Relaxed structures: P31c Si3N4(10-10) on R-3m Sb2Te3(0001)

3 cells of Si3N4(10-10) on 8 of Sb2Te3(0001), with [1-210] along [10-10]; the film is strained by +1.7% and −4.2% in the plane and +0.9% along its normal. The learned potential PET-MAD placed the film on the substrate, for up to three pairs of terminations. DFT then relaxed up to 6 Å on each side of the interface, with the rest of the substrate held and the rest of the film rigid, and the same atoms of each slab alone.

The interface (144 N, 48 Sb, 108 Si and 72 Te atoms), relaxed in r2SCAN+rVV10:
372
Lattice="0 7.4168 0 -17.1283 0 0 0 0 64.8" pbc="T T F"
Te -17.124 0 6.703
Te -12.841 0 6.703
Te -8.559 0 6.703
Te -4.277 0 6.703
Te -14.982 3.709 6.703
Te -10.7 3.709 6.703
Te -6.418 3.709 6.703
Te -2.136 3.709 6.703
Sb -14.983 1.239 8.394
Sb -10.701 1.239 8.394
Sb -6.419 1.239 8.394
Sb -2.137 1.239 8.394
Sb -17.124 4.948 8.394
Sb -12.842 4.948 8.394
Sb -8.56 4.948 8.394
Sb -4.278 4.948 8.394
Te -17.126 2.474 10.367
Te -12.844 2.474 10.367
Te -8.562 2.474 10.367
Te -4.28 2.474 10.367
Te -14.985 6.183 10.367
Te -10.703 6.183 10.367
Te -6.421 6.183 10.367
Te -2.139 6.183 10.367
Sb -12.846 0 12.334
Sb -8.564 0 12.334
Sb -4.282 0 12.334
Sb 0 0 12.334
Sb -14.987 3.708 12.334
Sb -10.705 3.708 12.334
Sb -6.423 3.708 12.334
Sb -2.141 3.708 12.334
Te -14.987 1.236 14.035
Te -10.705 1.236 14.035
Te -6.423 1.236 14.035
Te -2.141 1.236 14.035
Te -12.846 4.944 14.035
Te -8.564 4.944 14.035
Te -4.282 4.944 14.035
Te 0 4.944 14.035
Te -12.846 2.472 17.064
Te -8.564 2.472 17.064
Te -4.282 2.472 17.064
Te 0 2.472 17.064
Te -14.987 6.181 17.064
Te -10.705 6.181 17.064
Te -6.423 6.181 17.064
Te -2.141 6.181 17.064
Sb -12.846 0 18.765
Sb -8.564 0 18.765
Sb -4.282 0 18.765
Sb 0 0 18.765
Sb -14.987 3.708 18.765
Sb -10.705 3.708 18.765
Sb -6.423 3.708 18.765
Sb -2.141 3.708 18.765
Te -14.987 1.236 20.739
Te -10.705 1.236 20.739
Te -6.423 1.236 20.739
Te -2.141 1.236 20.739
Te -12.846 4.944 20.739
Te -8.564 4.944 20.739
Te -4.282 4.944 20.739
Te 0 4.944 20.739
Sb -12.846 2.472 22.713
Sb -8.564 2.472 22.713
Sb -4.282 2.472 22.713
Sb 0 2.472 22.713
Sb -14.987 6.181 22.713
Sb -10.705 6.181 22.713
Sb -6.423 6.181 22.713
Sb -2.141 6.181 22.713
Te -12.846 0 24.414
Te -8.564 0 24.414
Te -4.282 0 24.414
Te 0 0 24.414
Te -14.987 3.708 24.414
Te -10.705 3.708 24.414
Te -6.423 3.708 24.414
Te -2.141 3.708 24.414
Te -14.987 1.236 27.443
Te -10.705 1.236 27.443
Te -6.423 1.236 27.443
Te -2.141 1.236 27.443
Te -12.846 4.944 27.443
Te -8.564 4.944 27.443
Te -4.282 4.944 27.443
Te 0 4.944 27.443
Sb -12.846 2.472 29.144
Sb -8.564 2.472 29.144
Sb -4.282 2.472 29.144
Sb 0 2.472 29.144
Sb -14.987 6.181 29.144
Sb -10.705 6.181 29.144
Sb -6.423 6.181 29.144
Sb -2.141 6.181 29.144
Te -15.005 3.692 31.112
Te -10.693 3.709 31.088
Te -6.407 3.707 31.143
Te -12.88 7.399 31.093
Te -8.533 7.405 31.063
Te -2.151 3.696 31.16
Te -4.26 7.41 31.153
Te -0.024 7.399 31.18
Sb -10.701 1.212 33.005
Sb -14.983 1.204 33.121
Sb -6.424 1.221 33.098
Sb -12.835 4.94 33.066
Sb -8.565 4.93 33.096
Sb -0.006 4.919 33.132
Sb -2.141 1.207 33.187
Sb -4.299 4.913 33.159
Te -12.754 2.418 34.711
Te -8.632 2.455 34.692
Te -14.941 6.152 34.764
Te -10.735 6.184 34.751
Te -6.46 6.169 34.836
Te -2.116 6.151 34.842
Te -17.084 2.417 34.881
Te -4.357 2.453 34.852
N -2.052 3.732 37.599
N -13.481 3.752 37.622
N -7.702 3.756 37.645
N -14.259 0.991 37.705
N -8.526 1.008 37.725
N -2.808 0.977 37.697
N -4.201 5.806 38.141
Si -1.909 2.205 38.249
N -15.638 5.81 38.16
N -9.885 5.81 38.156
Si -13.358 2.217 38.26
Si -7.617 2.222 38.291
Si -14.624 4.517 38.473
Si -8.863 4.524 38.473
Si -3.189 4.506 38.451
Si -14.56 7.194 38.774
Si -8.834 7.197 38.779
Si -3.127 7.185 38.767
Si -16.996 6.209 39.389
Si -11.278 6.209 39.38
Si -5.568 6.204 39.373
N -12.917 6.913 39.645
N -7.205 6.91 39.652
N -1.498 6.911 39.654
N -12.578 2.192 39.823
N -6.844 2.186 39.846
N -1.15 2.188 39.824
N -10.131 7.382 39.95
N -4.417 7.374 39.946
N -15.843 7.381 39.955
N -14.363 4.275 40.147
N -8.645 4.261 40.148
N -2.94 4.269 40.132
N -17.109 4.757 40.339
N -11.395 4.757 40.329
N -5.684 4.76 40.336
Si -12.767 3.73 40.617
Si -7.047 3.728 40.629
Si -1.348 3.725 40.617
Si -12.749 0.799 40.895
Si -7.035 0.79 40.906
Si -1.329 0.799 40.898
Si -15.635 4.58 41.245
Si -9.922 4.576 41.24
Si -4.208 4.578 41.238
Si -15.621 0.088 41.617
Si -9.913 0.087 41.614
Si -4.199 0.083 41.61
N -14.225 1.063 41.849
N -8.515 1.061 41.85
N -2.807 1.063 41.847
N -11.498 0.599 42.144
N -5.785 0.592 42.147
N -0.079 0.599 42.146
N -15.314 5.924 42.24
N -9.606 5.921 42.236
N -3.89 5.92 42.237
N -12.94 3.396 42.31
N -7.231 3.396 42.318
N -1.524 3.394 42.311
N -15.819 3.333 42.396
N -10.11 3.331 42.394
N -4.4 3.332 42.392
Si -14.356 2.501 42.79
Si -8.647 2.5 42.79
Si -2.938 2.499 42.789
Si -11.562 3.454 43.334
Si -5.85 3.454 43.336
Si -0.144 3.454 43.334
Si -11.586 0.617 43.902
Si -5.877 0.617 43.902
Si -0.167 0.617 43.902
Si -15.604 5.673 43.912
Si -9.895 5.673 43.912
Si -4.185 5.673 43.912
N -11.453 4.94 44.181
N -5.743 4.94 44.181
N -0.034 4.94 44.181
N -14.442 2.215 44.488
N -11.588 2.216 44.49
N -8.732 2.215 44.488
N -5.879 2.216 44.49
N -3.023 2.215 44.488
N -0.169 2.216 44.49
N -15.846 7.275 44.467
N -12.991 7.277 44.512
N -10.136 7.275 44.467
N -7.282 7.277 44.512
N -4.427 7.275 44.467
N -1.572 7.277 44.512
N -14.307 4.94 44.799
N -8.598 4.94 44.799
N -2.889 4.94 44.799
Si -14.441 0.617 45.078
Si -8.732 0.617 45.078
Si -3.023 0.617 45.078
Si -12.749 5.674 45.066
Si -7.04 5.674 45.066
Si -1.331 5.674 45.066
Si -14.447 3.46 45.651
Si -8.737 3.46 45.651
Si -3.028 3.46 45.651
Si -11.579 2.522 46.18
Si -5.87 2.522 46.18
Si -0.161 2.522 46.18
N -15.854 3.394 46.641
N -13.014 3.35 46.629
N -10.145 3.394 46.641
N -7.305 3.35 46.629
N -4.435 3.394 46.641
N -1.595 3.35 46.629
N -14.34 0.561 46.815
N -8.63 0.561 46.815
N -2.921 0.561 46.815
N -12.423 5.89 46.752
N -6.714 5.89 46.752
N -1.004 5.89 46.752
N -11.464 1.088 47.129
N -5.754 1.088 47.129
N -0.045 1.088 47.129
Si -12.786 0.014 47.41
Si -7.076 0.014 47.41
Si -1.367 0.014 47.41
Si -12.784 4.588 47.818
Si -7.075 4.588 47.818
Si -1.365 4.588 47.818
Si -15.638 0.882 47.927
Si -9.929 0.882 47.927
Si -4.22 0.882 47.927
Si -15.641 3.724 48.333
Si -9.932 3.724 48.333
Si -4.223 3.724 48.333
N -14.319 4.797 48.616
N -8.61 4.797 48.616
N -2.9 4.797 48.616
N -11.485 4.269 48.931
N -5.776 4.269 48.931
N -0.066 4.269 48.931
N -15.277 2.184 48.993
N -9.568 2.184 48.993
N -3.858 2.184 48.993
N -15.868 7.061 49.117
N -12.997 7.099 49.102
N -10.159 7.061 49.117
N -7.287 7.099 49.102
N -4.449 7.061 49.117
N -1.578 7.099 49.102
Si -14.434 6.23 49.564
Si -8.724 6.23 49.564
Si -3.015 6.23 49.564
Si -11.592 7.17 50.094
Si -5.882 7.17 50.094
Si -0.173 7.17 50.094
Si -15.604 1.965 50.679
Si -9.895 1.965 50.679
Si -4.185 1.965 50.679
Si -11.586 4.326 50.668
Si -5.877 4.326 50.668
Si -0.167 4.326 50.668
N -11.453 1.232 50.948
N -5.743 1.232 50.948
N -0.034 1.232 50.948
N -15.846 3.567 51.233
N -10.136 3.567 51.233
N -4.427 3.567 51.233
N -12.991 3.568 51.279
N -7.282 3.568 51.279
N -1.572 3.568 51.279
N -14.442 5.924 51.254
N -11.588 5.925 51.257
N -8.732 5.924 51.254
N -5.879 5.925 51.257
N -3.023 5.924 51.254
N -0.169 5.925 51.257
N -14.307 1.231 51.565
N -8.598 1.231 51.565
N -2.889 1.231 51.565
Si -12.749 1.965 51.833
Si -7.04 1.965 51.833
Si -1.331 1.965 51.833
Si -14.441 4.325 51.844
Si -8.732 4.325 51.844
Si -3.023 4.325 51.844
Si -14.447 7.169 52.418
Si -8.737 7.169 52.418
Si -3.028 7.169 52.418
Si -11.526 6.206 52.954
Si -5.816 6.206 52.954
Si -0.107 6.206 52.954
N -12.986 7.04 53.35
N -7.276 7.04 53.35
N -1.567 7.04 53.35
N -15.826 7.111 53.427
N -10.116 7.111 53.427
N -4.407 7.111 53.427
N -12.454 2.212 53.505
N -6.744 2.212 53.505
N -1.035 2.212 53.505
N -14.361 4.301 53.595
N -8.652 4.301 53.595
N -2.942 4.301 53.595
N -17.093 4.77 53.89
N -11.384 4.77 53.89
N -5.675 4.77 53.89
Si -12.776 3.792 54.126
Si -7.067 3.792 54.126
Si -1.357 3.792 54.126
Si -12.792 0.869 54.498
Si -7.083 0.869 54.498
Si -1.373 0.869 54.498
Si -15.615 4.505 54.843
Si -9.906 4.505 54.843
Si -4.197 4.505 54.843
Si -15.638 0.025 55.12
Si -9.928 0.025 55.12
Si -4.219 0.025 55.12
N -14.271 1.061 55.386
N -8.561 1.061 55.386
N -2.852 1.061 55.386
N -11.525 0.556 55.6
N -5.816 0.556 55.6
N -0.107 0.556 55.6
N -13.003 3.668 55.786
N -7.294 3.668 55.786
N -1.585 3.668 55.786
N -15.433 5.902 55.897
N -9.724 5.902 55.897
N -4.014 5.902 55.897
N -15.791 3.204 56.086
N -10.082 3.204 56.086
N -4.372 3.204 56.086
Si -14.157 2.501 56.345
Si -8.447 2.501 56.345
Si -2.738 2.501 56.345
Si -11.722 3.493 56.971
Si -6.012 3.493 56.971
Si -0.303 3.493 56.971
Si -11.745 0.821 57.28
Si -6.036 0.821 57.28
Si -0.326 0.821 57.28
Si -16.205 5.94 57.463
Si -10.496 5.94 57.463
Si -4.786 5.94 57.463
N -12.773 2.106 57.597
N -7.064 2.106 57.597
N -1.354 2.106 57.597
N -11.429 4.736 58.002
N -5.72 4.736 58.002
N -0.011 4.736 58.002
N -16.294 0.06 58.115
N -10.585 0.06 58.115
N -4.876 0.06 58.115

The strained slab of P31c Si3N4(10-10) alone (144 N and 108 Si atoms), relaxed in r2SCAN+rVV10:
252
Lattice="0 7.4168 0 -17.1283 0 0 0 0 33.6" pbc="T T F"
N -13.453 3.738 6.545
N -7.747 3.746 6.544
N -2.042 3.738 6.543
N -14.22 0.98 6.631
N -8.553 1.003 6.644
N -2.808 0.981 6.632
N -15.609 5.807 7.078
N -9.906 5.811 7.078
N -4.195 5.808 7.077
Si -13.345 2.213 7.202
Si -7.658 2.223 7.208
Si -1.939 2.216 7.205
Si -14.588 4.518 7.39
Si -8.881 4.527 7.391
Si -3.173 4.521 7.391
Si -14.544 7.191 7.699
Si -8.845 7.197 7.701
Si -3.128 7.19 7.699
Si -16.98 6.204 8.312
Si -11.274 6.204 8.314
Si -5.564 6.206 8.311
N -12.91 6.904 8.582
N -7.201 6.91 8.573
N -1.489 6.906 8.579
N -12.564 2.184 8.762
N -6.862 2.19 8.761
N -1.152 2.187 8.762
N -15.832 7.378 8.879
N -10.127 7.375 8.885
N -4.414 7.378 8.88
N -14.352 4.265 9.069
N -8.643 4.27 9.07
N -2.934 4.268 9.069
N -17.099 4.753 9.265
N -11.39 4.753 9.265
N -5.681 4.757 9.266
Si -12.758 3.723 9.552
Si -7.05 3.728 9.552
Si -1.34 3.725 9.552
Si -12.742 0.79 9.829
Si -7.034 0.794 9.826
Si -1.323 0.791 9.828
Si -15.624 4.574 10.169
Si -9.916 4.574 10.17
Si -4.206 4.575 10.169
Si -15.614 0.082 10.543
Si -9.905 0.081 10.546
Si -4.196 0.082 10.543
N -14.219 1.056 10.78
N -8.51 1.057 10.779
N -2.8 1.057 10.78
N -11.491 0.593 11.076
N -5.782 0.593 11.073
N -0.072 0.593 11.074
N -12.937 3.392 11.244
N -7.228 3.394 11.244
N -1.518 3.393 11.244
N -15.307 5.917 11.166
N -9.597 5.917 11.168
N -3.889 5.918 11.167
N -15.813 3.327 11.322
N -10.104 3.327 11.322
N -4.395 3.328 11.321
Si -14.351 2.495 11.718
Si -8.641 2.495 11.718
Si -2.933 2.495 11.718
Si -11.556 3.449 12.263
Si -5.846 3.449 12.263
Si -0.137 3.449 12.263
Si -11.58 0.612 12.83
Si -5.87 0.612 12.83
Si -0.161 0.612 12.83
Si -15.598 5.668 12.84
Si -9.889 5.668 12.84
Si -4.179 5.668 12.84
N -11.447 4.936 13.109
N -5.737 4.936 13.109
N -0.028 4.936 13.109
N -14.436 2.21 13.416
N -11.582 2.211 13.419
N -8.726 2.21 13.416
N -5.873 2.211 13.419
N -3.017 2.21 13.416
N -0.163 2.211 13.419
N -15.84 7.271 13.395
N -12.985 7.272 13.44
N -10.13 7.271 13.395
N -7.276 7.272 13.44
N -4.421 7.271 13.395
N -1.566 7.272 13.44
N -14.301 4.935 13.727
N -8.592 4.935 13.727
N -2.882 4.935 13.727
Si -14.435 0.612 14.006
Si -8.726 0.612 14.006
Si -3.017 0.612 14.006
Si -12.743 5.669 13.994
Si -7.034 5.669 13.994
Si -1.325 5.669 13.994
Si -14.441 3.455 14.579
Si -8.731 3.455 14.579
Si -3.022 3.455 14.579
Si -11.573 2.517 15.108
Si -5.864 2.517 15.108
Si -0.154 2.517 15.108
N -13.008 3.345 15.556
N -7.298 3.345 15.556
N -1.589 3.345 15.556
N -15.848 3.389 15.569
N -10.138 3.389 15.569
N -4.429 3.389 15.569
N -14.334 0.556 15.743
N -8.624 0.556 15.743
N -2.915 0.556 15.743
N -12.417 5.885 15.68
N -6.707 5.885 15.68
N -0.998 5.885 15.68
N -11.457 1.083 16.057
N -5.748 1.083 16.057
N -0.039 1.083 16.057
Si -12.78 0.009 16.338
Si -7.07 0.009 16.338
Si -1.361 0.009 16.338
Si -12.778 4.583 16.746
Si -7.069 4.583 16.746
Si -1.359 4.583 16.746
Si -15.632 0.877 16.855
Si -9.923 0.877 16.855
Si -4.213 0.877 16.855
Si -15.635 3.719 17.261
Si -9.926 3.719 17.261
Si -4.216 3.719 17.261
N -14.313 4.793 17.544
N -8.604 4.793 17.544
N -2.894 4.793 17.544
N -15.271 2.179 17.922
N -9.562 2.179 17.922
N -3.852 2.179 17.922
N -11.479 4.264 17.86
N -5.769 4.264 17.86
N -0.06 4.264 17.86
N -15.862 7.056 18.045
N -12.991 7.094 18.03
N -10.153 7.056 18.045
N -7.281 7.094 18.03
N -4.443 7.056 18.045
N -1.572 7.094 18.03
Si -14.428 6.226 18.492
Si -8.718 6.226 18.492
Si -3.009 6.226 18.492
Si -11.586 7.165 19.022
Si -5.876 7.165 19.022
Si -0.167 7.165 19.022
Si -15.598 1.96 19.607
Si -9.889 1.96 19.607
Si -4.179 1.96 19.607
Si -11.58 4.321 19.596
Si -5.87 4.321 19.596
Si -0.161 4.321 19.596
N -11.447 1.227 19.876
N -5.737 1.227 19.876
N -0.028 1.227 19.876
N -15.84 3.562 20.161
N -12.985 3.563 20.206
N -10.13 3.562 20.161
N -7.276 3.563 20.206
N -4.421 3.562 20.161
N -1.566 3.563 20.206
N -14.436 5.919 20.182
N -11.582 5.92 20.185
N -8.726 5.919 20.182
N -5.873 5.92 20.185
N -3.017 5.919 20.182
N -0.163 5.92 20.185
N -14.301 1.226 20.493
N -8.592 1.226 20.493
N -2.882 1.226 20.493
Si -12.743 1.96 20.761
Si -7.034 1.96 20.761
Si -1.325 1.96 20.761
Si -14.435 4.32 20.773
Si -8.726 4.32 20.773
Si -3.017 4.32 20.773
Si -14.441 7.164 21.346
Si -8.731 7.164 21.346
Si -3.022 7.164 21.346
Si -11.52 6.201 21.882
Si -5.81 6.201 21.882
Si -0.101 6.201 21.882
N -12.98 7.035 22.278
N -7.27 7.035 22.278
N -1.561 7.035 22.278
N -12.448 2.207 22.433
N -6.738 2.207 22.433
N -1.029 2.207 22.433
N -15.819 7.106 22.355
N -10.11 7.106 22.355
N -4.401 7.106 22.355
N -14.355 4.296 22.523
N -8.646 4.296 22.523
N -2.936 4.296 22.523
N -17.087 4.765 22.818
N -11.378 4.765 22.818
N -5.668 4.765 22.818
Si -12.77 3.787 23.054
Si -7.061 3.787 23.054
Si -1.351 3.787 23.054
Si -12.786 0.864 23.426
Si -7.077 0.864 23.426
Si -1.367 0.864 23.426
Si -15.609 4.501 23.771
Si -9.9 4.501 23.771
Si -4.191 4.501 23.771
Si -15.632 0.02 24.048
Si -9.922 0.02 24.048
Si -4.213 0.02 24.048
N -14.264 1.056 24.314
N -8.555 1.056 24.314
N -2.846 1.056 24.314
N -11.519 0.551 24.528
N -5.81 0.551 24.528
N -0.101 0.551 24.528
N -12.997 3.663 24.714
N -7.288 3.663 24.714
N -1.578 3.663 24.714
N -15.427 5.898 24.825
N -9.718 5.898 24.825
N -4.008 5.898 24.825
N -15.785 3.199 25.014
N -10.076 3.199 25.014
N -4.366 3.199 25.014
Si -14.151 2.496 25.273
Si -8.441 2.496 25.273
Si -2.732 2.496 25.273
Si -11.716 3.488 25.899
Si -6.006 3.488 25.899
Si -0.297 3.488 25.899
Si -11.739 0.817 26.208
Si -6.029 0.817 26.208
Si -0.32 0.817 26.208
Si -16.199 5.935 26.391
Si -10.49 5.935 26.391
Si -4.78 5.935 26.391
N -12.767 2.101 26.525
N -7.057 2.101 26.525
N -1.348 2.101 26.525
N -11.423 4.731 26.93
N -5.714 4.731 26.93
N -0.005 4.731 26.93
N -16.288 0.055 27.044
N -10.579 0.055 27.044
N -4.87 0.055 27.044
